Relaxed crystal structures

Zr6CuIn2 (P-62m), relaxed in r2SCAN:
{"group": "P-62m", "cell": {"a": 8.086, "c": 3.476}, "sites": [["Zr", "3f", 0.3928, 0, 0], ["Zr", "3g", 0.7478, 0, 0.5], ["Cu", "1a", 0, 0, 0], ["In", "2d", "1/3", "2/3", 0.5]]}

Zr6Co2Cu (I4/mcm), relaxed in r2SCAN:
{"group": "I4/mcm", "cell": {"a": 6.429, "c": 16.096}, "sites": [["Zr", "8h", 0.1719, 0.6719, 0], ["Zr", "16l", 0.1635, 0.6635, 0.335], ["Cu", "4a", 0, 0, 0.25], ["Co", "8f", 0, 0, 0.0856]]}

Zr6Co2Cu (I4/mcm), relaxed in PBE:
{"group": "I4/mcm", "cell": {"a": 6.455, "c": 16.032}, "sites": [["Zr", "8h", 0.1707, 0.6707, 0], ["Zr", "16l", 0.1627, 0.6627, 0.3349], ["Cu", "4a", 0, 0, 0.25], ["Co", "8f", 0, 0, 0.0846]]}

Zr6Rh2Cu (I4/mcm), relaxed in r2SCAN:
{"group": "I4/mcm", "cell": {"a": 6.559, "c": 16.272}, "sites": [["Zr", "8h", 0.1663, 0.6663, 0], ["Zr", "16l", 0.1612, 0.6612, 0.3316], ["Cu", "4a", 0, 0, 0.25], ["Rh", "8f", 0, 0, 0.0865]]}

Zr6Co2Cu (I4/mcm), no spin, relaxed in r2SCAN:
{"group": "I4/mcm", "cell": {"a": 6.418, "c": 16.106}, "sites": [["Zr", "8h", 0.1729, 0.6729, 0], ["Zr", "16l", 0.1635, 0.6635, 0.335], ["Cu", "4a", 0, 0, 0.25], ["Co", "8f", 0, 0, 0.0851]]}

Zr6Rh2Ag (I4/mcm), relaxed in r2SCAN:
{"group": "I4/mcm", "cell": {"a": 6.622, "c": 16.583}, "sites": [["Zr", "8h", 0.1651, 0.6651, 0], ["Zr", "16l", 0.1584, 0.6584, 0.3374], ["Ag", "4a", 0, 0, 0.25], ["Rh", "8f", 0, 0, 0.0839]]}

Zr6RhPd2 (I4/mcm), relaxed in r2SCAN:
{"group": "I4/mcm", "cell": {"a": 6.625, "c": 16.413}, "sites": [["Zr", "8h", 0.1578, 0.6578, 0], ["Zr", "16l", 0.1615, 0.6615, 0.332], ["Rh", "4a", 0, 0, 0.25], ["Pd", "8f", 0, 0, 0.083]]}

Zr6Pd2Pt (I4/mcm), relaxed in r2SCAN:
{"group": "I4/mcm", "cell": {"a": 6.672, "c": 16.34}, "sites": [["Zr", "8h", 0.1574, 0.6574, 0], ["Zr", "16l", 0.1592, 0.6592, 0.3329], ["Pt", "4a", 0, 0, 0.25], ["Pd", "8f", 0, 0, 0.0826]]}

Zr6Rh2Pd (I4/mcm), relaxed in r2SCAN:
{"group": "I4/mcm", "cell": {"a": 6.561, "c": 16.619}, "sites": [["Zr", "8h", 0.1658, 0.6658, 0], ["Zr", "16l", 0.1607, 0.6607, 0.3346], ["Pd", "4a", 0, 0, 0.25], ["Rh", "8f", 0, 0, 0.0841]]}

Zr6Rh2Au (I4/mcm), relaxed in r2SCAN:
{"group": "I4/mcm", "cell": {"a": 6.614, "c": 16.612}, "sites": [["Zr", "8h", 0.1649, 0.6649, 0], ["Zr", "16l", 0.1595, 0.6595, 0.3365], ["Au", "4a", 0, 0, 0.25], ["Rh", "8f", 0, 0, 0.0832]]}

Zr6CoPd2 (I4/mcm), relaxed in r2SCAN:
{"group": "I4/mcm", "cell": {"a": 6.569, "c": 16.306}, "sites": [["Zr", "8h", 0.1565, 0.6565, 0], ["Zr", "16l", 0.1643, 0.6643, 0.329], ["Co", "4a", 0, 0, 0.25], ["Pd", "8f", 0, 0, 0.0846]]}

Zr6RuPd2 (I4/mcm), relaxed in r2SCAN:
{"group": "I4/mcm", "cell": {"a": 6.581, "c": 16.678}, "sites": [["Zr", "8h", 0.1565, 0.6565, 0], ["Zr", "16l", 0.1657, 0.6657, 0.332], ["Ru", "4a", 0, 0, 0.25], ["Pd", "8f", 0, 0, 0.082]]}

Zr6FeAl2 (P-62m), no spin, relaxed in r2SCAN:
{"group": "P-62m", "cell": {"a": 7.956, "c": 3.31}, "sites": [["Zr", "3f", 0.3992, 0, 0], ["Zr", "3g", 0.7525, 0, 0.5], ["Fe", "1a", 0, 0, 0], ["Al", "2d", "1/3", "2/3", 0.5]]}
